Relaxed structures from a DFT study of W(CO)6 adsorbed on α-cristobalite SiO2(101) with 4.9 single silanols per nm²

They can include metastable forms and reference structures, such as a clean host or a free molecule. Learned potentials proposed many of the starting structures, and made any amorphous part.

A slab (C6H16O70Si32W), relaxed in r2SCAN+rVV10 with the first 40 atoms held:
125
Lattice="12.8567 0 0 -2.0524 12.6918 0 0 0 29" pbc="T T F"
H 7.08 2.814 5
H 3.353 5.987 5
H -0.375 9.16 5
H 8.755 12.333 5
H 1.73 0.184 5.474
H 10.859 3.357 5.474
H 7.132 6.53 5.474
H 3.405 9.703 5.474
O 5.86 1.102 6.332
O 2.133 4.275 6.332
O 11.262 7.448 6.332
O 7.535 10.621 6.332
Si 6.589 2.542 6.355
Si 2.862 5.715 6.355
Si -0.866 8.888 6.355
Si 8.264 12.061 6.355
Si 2.254 0.294 6.843
O 9.267 0.518 6.773
Si 11.383 3.467 6.843
O 5.539 3.691 6.773
Si 7.656 6.64 6.843
O 1.812 6.864 6.773
Si 3.929 9.813 6.843
O 10.941 10.037 6.773
O 0 2.816 6.898
O 9.129 5.989 6.898
O 5.402 9.162 6.898
O 1.675 12.335 6.898
Si 5.232 0.017 7.345
O 2.383 1.84 7.29
Si 1.505 3.19 7.345
O 11.512 5.013 7.29
Si 10.634 6.363 7.345
O 7.785 8.186 7.29
Si 6.907 9.536 7.345
O 4.058 11.358 7.29
O 7.806 2.577 7.414
O 4.078 5.75 7.414
O 0.351 8.923 7.414
O 9.48 12.096 7.414
Si 9.107 1.719 7.851
O 10.406 2.678 7.863
Si 5.378 4.893 7.857
O 6.68 5.848 7.862
Si 1.651 8.066 7.853
O 2.952 9.021 7.863
Si 10.78 11.237 7.851
O -0.777 12.196 7.862
O 5.254 0.65 8.828
O 1.511 3.817 8.832
O 10.637 6.999 8.826
O 6.929 10.177 8.823
O 8.941 1.131 9.349
O 10.609 10.648 9.348
O 5.203 4.34 9.368
O 1.472 7.497 9.357
O 5.421 8.53 10.221
Si 6.22 9.94 10.245
O 1.662 11.724 10.224
Si 4.539 0.427 10.25
O -0.016 2.216 10.266
Si 0.812 3.609 10.266
O 9.15 5.374 10.276
Si 9.946 6.786 10.261
O 3.529 1.644 10.566
O -0.195 4.829 10.587
O 8.915 7.985 10.585
O 5.178 11.132 10.561
Si 8.96 1.664 10.879
Si 5.25 4.852 10.91
Si 1.516 8.037 10.886
Si 10.633 11.195 10.875
O 9.794 12.568 10.945
O 8.134 3.043 10.965
O 4.428 6.234 11.049
O 0.678 9.409 11.001
O 5.672 0.401 11.405
Si 11.959 1.424 11.382
O 10.444 1.986 11.43
O 1.959 3.598 11.407
Si 8.257 4.595 11.393
O 6.748 5.167 11.424
O 11.107 6.813 11.388
Si 4.526 7.808 11.375
O 3.016 8.377 11.379
O 7.356 9.952 11.394
Si 0.777 10.976 11.368
O -0.733 11.541 11.39
Si 3.284 2.73 11.745
Si -0.439 5.935 11.746
Si 8.68 9.091 11.747
Si 4.946 12.227 11.731
O 8.268 0.533 11.808
O 4.557 3.721 11.836
O 0.85 6.909 11.837
O 9.966 10.066 11.822
O 5.141 8.2 12.83
O 1.402 11.314 12.83
O 12.583 1.683 12.857
O 8.893 4.849 12.866
H 0.678 1.588 12.994
H 9.851 4.791 12.989
H 6.08 8.045 13.002
H 2.342 11.165 12.99
O 2.93 1.976 13.141
O 4.642 11.484 13.147
O -0.835 5.233 13.153
O 8.316 8.37 13.158
H 5.002 10.599 13.289
H 3.403 1.168 13.366
H 8.836 7.614 13.448
H -0.347 4.483 13.502
O 8.25 11.921 13.7
O 6.771 2.325 13.848
C 7.738 12.611 14.455
C 7.562 1.89 14.551
O 11.014 3.407 15.182
C 10.256 2.586 15.426
W 8.917 1.109 15.874
C 5.534 12.292 16.27
O 4.798 11.442 16.473
C 10.217 0.342 17.257
C 8.093 2.275 17.343
O 8.885 12.609 18.036
O 7.643 2.925 18.168

A slab (C6H16O70Si32W), relaxed in r2SCAN+rVV10 with the first 40 atoms held:
125
Lattice="12.8567 0 0 -2.0524 12.6918 0 0 0 29" pbc="T T F"
H 7.08 2.814 5
H 3.353 5.987 5
H -0.375 9.16 5
H 8.755 12.333 5
H 1.73 0.184 5.474
H 10.859 3.357 5.474
H 7.132 6.53 5.474
H 3.405 9.703 5.474
O 5.86 1.102 6.332
O 2.133 4.275 6.332
O 11.262 7.448 6.332
O 7.535 10.621 6.332
Si 6.589 2.542 6.355
Si 2.862 5.715 6.355
Si -0.866 8.888 6.355
Si 8.264 12.061 6.355
Si 2.254 0.294 6.843
O 9.267 0.518 6.773
Si 11.383 3.467 6.843
O 5.539 3.691 6.773
Si 7.656 6.64 6.843
O 1.812 6.864 6.773
Si 3.929 9.813 6.843
O 10.941 10.037 6.773
O 0 2.816 6.898
O 9.129 5.989 6.898
O 5.402 9.162 6.898
O 1.675 12.335 6.898
Si 5.232 0.017 7.345
O 2.383 1.84 7.29
Si 1.505 3.19 7.345
O 11.512 5.013 7.29
Si 10.634 6.363 7.345
O 7.785 8.186 7.29
Si 6.907 9.536 7.345
O 4.058 11.358 7.29
O 7.806 2.577 7.414
O 4.078 5.75 7.414
O 0.351 8.923 7.414
O 9.48 12.096 7.414
Si 9.107 1.718 7.854
O 10.406 2.676 7.863
Si 5.377 4.892 7.853
O 6.679 5.847 7.863
Si 1.65 8.065 7.853
O 2.953 9.02 7.863
Si 10.781 11.237 7.852
O -0.776 12.196 7.863
O 5.245 0.672 8.816
O 1.519 3.84 8.82
O 10.659 7.007 8.821
O 6.906 10.171 8.832
O 5.178 4.316 9.35
O 10.601 10.652 9.347
O 8.939 1.139 9.356
O 1.455 7.497 9.353
Si 4.55 0.448 10.248
O 0.01 2.233 10.245
O 9.131 5.404 10.232
O 1.709 11.726 10.236
Si 0.825 3.633 10.256
Si 9.956 6.797 10.252
O 5.426 8.559 10.285
Si 6.232 9.964 10.281
O 3.534 1.665 10.56
O -0.171 4.862 10.572
O 8.965 8.036 10.552
O 5.242 11.198 10.611
Si 9.378 1.4 10.896
Si 5.631 4.546 10.889
Si 1.91 7.731 10.891
Si 11.053 10.906 10.884
O 10.841 0.8 11.222
O 9.489 2.978 11.206
O 7.101 3.942 11.156
O 5.745 6.116 11.242
O 3.37 7.109 11.161
O 2.034 9.301 11.241
O -0.338 10.308 11.181
O -1.693 12.485 11.192
O 5.71 0.486 11.374
Si 12.4 1.169 11.381
O 1.978 3.638 11.393
Si 8.646 4.343 11.366
O 11.098 6.804 11.398
Si 4.916 7.492 11.404
O 7.394 9.974 11.411
Si 1.215 10.683 11.385
Si 3.302 2.768 11.726
Si -0.421 5.96 11.739
Si 8.732 9.122 11.732
Si 4.983 12.331 11.744
O 8.307 0.635 11.841
O 4.571 3.763 11.832
O 0.836 6.972 11.837
O 9.978 10.152 11.831
O 8.888 5.021 12.829
O 1.484 11.369 12.838
O -0.149 1.807 12.852
O 5.123 8.126 12.884
H 0.786 1.797 13.111
O 2.938 2.013 13.126
O -0.758 5.215 13.147
O 8.449 8.357 13.14
H 9.773 4.906 13.2
H 8.778 7.455 13.231
H 6.027 8.175 13.219
H 2.398 11.324 13.157
O 4.595 11.655 13.171
H 3.322 1.142 13.28
H -0.316 4.38 13.333
H 5.153 10.954 13.523
O 9.94 2.161 14.138
O -1.558 11.663 14.211
O 6.835 10.423 14.598
C 10.282 1.285 14.786
C 10.388 11.948 14.838
C 7.566 11.153 15.099
W 8.806 12.462 16.043
C 12.075 1.11 17.011
C 9.316 0.277 17.289
C 9.364 10.993 17.358
O -0.108 1.862 17.543
O 8.454 0.557 17.985
O 9.669 10.178 18.098

A slab (C6H16O70Si32W), relaxed in r2SCAN+rVV10 with the first 40 atoms held:
125
Lattice="12.8567 0 0 -2.0524 12.6918 0 0 0 29" pbc="T T F"
H 7.08 2.814 5
H 3.353 5.987 5
H -0.375 9.16 5
H 8.755 12.333 5
H 1.73 0.184 5.474
H 10.859 3.357 5.474
H 7.132 6.53 5.474
H 3.405 9.703 5.474
O 5.86 1.102 6.332
O 2.133 4.275 6.332
O 11.262 7.448 6.332
O 7.535 10.621 6.332
Si 6.589 2.542 6.355
Si 2.862 5.715 6.355
Si -0.866 8.888 6.355
Si 8.264 12.061 6.355
Si 2.254 0.294 6.843
O 9.267 0.518 6.773
Si 11.383 3.467 6.843
O 5.539 3.691 6.773
Si 7.656 6.64 6.843
O 1.812 6.864 6.773
Si 3.929 9.813 6.843
O 10.941 10.037 6.773
O 0 2.816 6.898
O 9.129 5.989 6.898
O 5.402 9.162 6.898
O 1.675 12.335 6.898
Si 5.232 0.017 7.345
O 2.383 1.84 7.29
Si 1.505 3.19 7.345
O 11.512 5.013 7.29
Si 10.634 6.363 7.345
O 7.785 8.186 7.29
Si 6.907 9.536 7.345
O 4.058 11.358 7.29
O 7.806 2.577 7.414
O 4.078 5.75 7.414
O 0.351 8.923 7.414
O 9.48 12.096 7.414
Si 9.106 1.719 7.85
O 10.408 2.675 7.865
Si 5.379 4.892 7.855
O 6.681 5.848 7.863
Si 1.651 8.065 7.852
O 2.953 9.021 7.863
Si 10.779 11.237 7.852
O -0.776 12.194 7.863
O 5.251 0.654 8.827
O 1.51 3.822 8.831
O 10.64 7.004 8.823
O 6.933 10.185 8.819
O 8.911 1.143 9.347
O 10.586 10.654 9.346
O 5.196 4.329 9.358
O 1.465 7.493 9.352
O 5.48 8.503 10.213
O 1.713 11.702 10.238
Si 4.572 0.415 10.267
O 0.056 2.18 10.279
Si 0.847 3.594 10.281
O 9.221 5.336 10.277
Si 9.982 6.767 10.272
Si 6.254 9.925 10.252
O 3.576 1.638 10.605
O -0.159 4.811 10.621
O 8.95 7.962 10.61
O 5.218 11.119 10.582
Si 9.382 1.342 10.882
Si 5.667 4.537 10.897
Si 1.942 7.713 10.885
Si 11.057 10.862 10.882
O 10.851 0.73 11.13
O 7.138 3.929 11.145
O 3.413 7.105 11.136
O -0.329 10.25 11.13
O -1.678 12.43 11.247
O 9.497 2.901 11.282
O 5.785 6.102 11.28
O 2.061 9.282 11.251
O 5.729 0.404 11.399
Si 12.395 1.11 11.389
O 2.014 3.613 11.401
Si 8.685 4.291 11.403
O 11.157 6.821 11.38
Si 4.959 7.484 11.369
O 7.405 9.955 11.385
Si 1.211 10.649 11.372
Si 5.004 12.237 11.735
O 8.324 0.546 11.815
Si 3.341 2.758 11.755
O 4.606 3.76 11.837
Si -0.389 5.951 11.753
O 0.892 6.934 11.837
Si 8.726 9.095 11.75
O 10.006 10.077 11.827
O 5.186 8.206 12.816
O 1.425 11.325 12.839
O -0.264 1.747 12.876
O 8.91 4.945 12.879
H 0.641 1.737 13.215
O 2.993 2.041 13.174
H 9.821 4.929 13.209
O -0.772 5.281 13.181
H 6.087 8.154 13.166
O 8.363 8.388 13.172
H 4.992 10.587 13.249
H 2.316 11.256 13.207
O 4.714 11.508 13.165
H 3.426 1.205 13.372
H 8.781 7.545 13.375
H -0.358 4.46 13.461
O 8.214 11.802 13.82
O 6.673 2.158 13.869
C 7.702 12.524 14.542
C 7.482 1.766 14.575
O 10.86 3.416 15.094
C 10.146 2.571 15.39
W 8.866 1.07 15.915
C 5.518 12.237 16.363
O 4.793 11.382 16.585
C 10.191 0.395 17.322
C 8.015 2.263 17.344
O 10.923 0.024 18.118
O 7.545 2.926 18.148

A slab (C6H16O70Si32W), relaxed in r2SCAN+rVV10 with the first 40 atoms held:
125
Lattice="12.8567 0 0 -2.0524 12.6918 0 0 0 29" pbc="T T F"
H 7.08 2.814 5
H 3.353 5.987 5
H -0.375 9.16 5
H 8.755 12.333 5
H 1.73 0.184 5.474
H 10.859 3.357 5.474
H 7.132 6.53 5.474
H 3.405 9.703 5.474
O 5.86 1.102 6.332
O 2.133 4.275 6.332
O 11.262 7.448 6.332
O 7.535 10.621 6.332
Si 6.589 2.542 6.355
Si 2.862 5.715 6.355
Si -0.866 8.888 6.355
Si 8.264 12.061 6.355
Si 2.254 0.294 6.843
O 9.267 0.518 6.773
Si 11.383 3.467 6.843
O 5.539 3.691 6.773
Si 7.656 6.64 6.843
O 1.812 6.864 6.773
Si 3.929 9.813 6.843
O 10.941 10.037 6.773
O 0 2.816 6.898
O 9.129 5.989 6.898
O 5.402 9.162 6.898
O 1.675 12.335 6.898
Si 5.232 0.017 7.345
O 2.383 1.84 7.29
Si 1.505 3.19 7.345
O 11.512 5.013 7.29
Si 10.634 6.363 7.345
O 7.785 8.186 7.29
Si 6.907 9.536 7.345
O 4.058 11.358 7.29
O 7.806 2.577 7.414
O 4.078 5.75 7.414
O 0.351 8.923 7.414
O 9.48 12.096 7.414
Si 9.109 1.721 7.85
Si 10.775 11.238 7.849
O 10.409 2.678 7.863
Si 5.377 4.892 7.852
O 6.679 5.847 7.864
Si 1.649 8.066 7.85
O 2.953 9.019 7.866
O -0.772 12.186 7.866
O 5.256 0.618 8.844
O 1.545 3.836 8.82
O 10.678 7.006 8.822
O 6.905 10.156 8.837
O 5.184 4.307 9.345
O 1.437 7.5 9.349
O 10.531 10.671 9.34
O 8.942 1.157 9.352
O 0.167 2.084 10.201
O 9.197 5.33 10.188
Si 4.634 0.371 10.311
Si 0.892 3.531 10.256
Si 10 6.734 10.254
O 5.476 8.517 10.316
Si 6.273 9.929 10.305
O 1.808 11.637 10.322
O 3.6 1.569 10.644
O -0.179 4.687 10.608
O 8.991 7.938 10.604
O 5.282 11.149 10.67
Si 9.443 1.378 10.877
Si 5.679 4.508 10.876
Si 1.924 7.649 10.883
Si 11.055 10.825 10.861
O -0.331 10.172 10.979
O 10.914 0.758 11.11
O 7.155 3.894 11.093
O 3.399 7.036 11.075
O 9.567 2.947 11.253
Si 8.692 4.299 11.339
O 5.79 6.072 11.256
O -1.644 12.376 11.295
O 5.791 0.402 11.436
Si 12.467 1.087 11.36
O 2.051 3.576 11.382
O 11.154 6.698 11.39
Si 4.929 7.433 11.394
O 2.012 9.194 11.358
O 7.459 9.924 11.403
Si 1.179 10.579 11.368
Si -0.387 5.827 11.738
O 8.396 0.625 11.834
Si 3.372 2.723 11.76
O 4.649 3.707 11.831
O 0.889 6.818 11.811
Si 8.766 9.048 11.766
O 10.039 10.044 11.843
Si 5.099 12.29 11.818
O -0.158 1.814 12.805
O 8.884 5.021 12.792
O 1.288 11.307 12.828
O 5.017 8.033 12.9
H 0.749 1.783 13.142
O 3.008 2.038 13.195
H 9.762 4.939 13.187
O -0.678 5.124 13.182
H 8.675 7.371 13.237
H 5.891 8.259 13.239
O 8.46 8.31 13.18
H -0.431 4.194 13.262
O 5.032 11.681 13.306
H 3.484 1.233 13.422
H 4.35 11.05 13.546
H 0.844 10.87 13.558
O 2.874 5.449 13.805
O -0.563 8.696 13.78
C 2.374 6.192 14.51
C 0.176 8.21 14.51
O 3.446 9.83 15
C 2.772 8.961 15.322
W 1.5 7.467 15.868
C 0.161 5.975 16.323
O -0.592 5.149 16.553
C 2.836 6.798 17.278
C 0.659 8.669 17.292
O 3.581 6.441 18.065
O 0.192 9.339 18.092
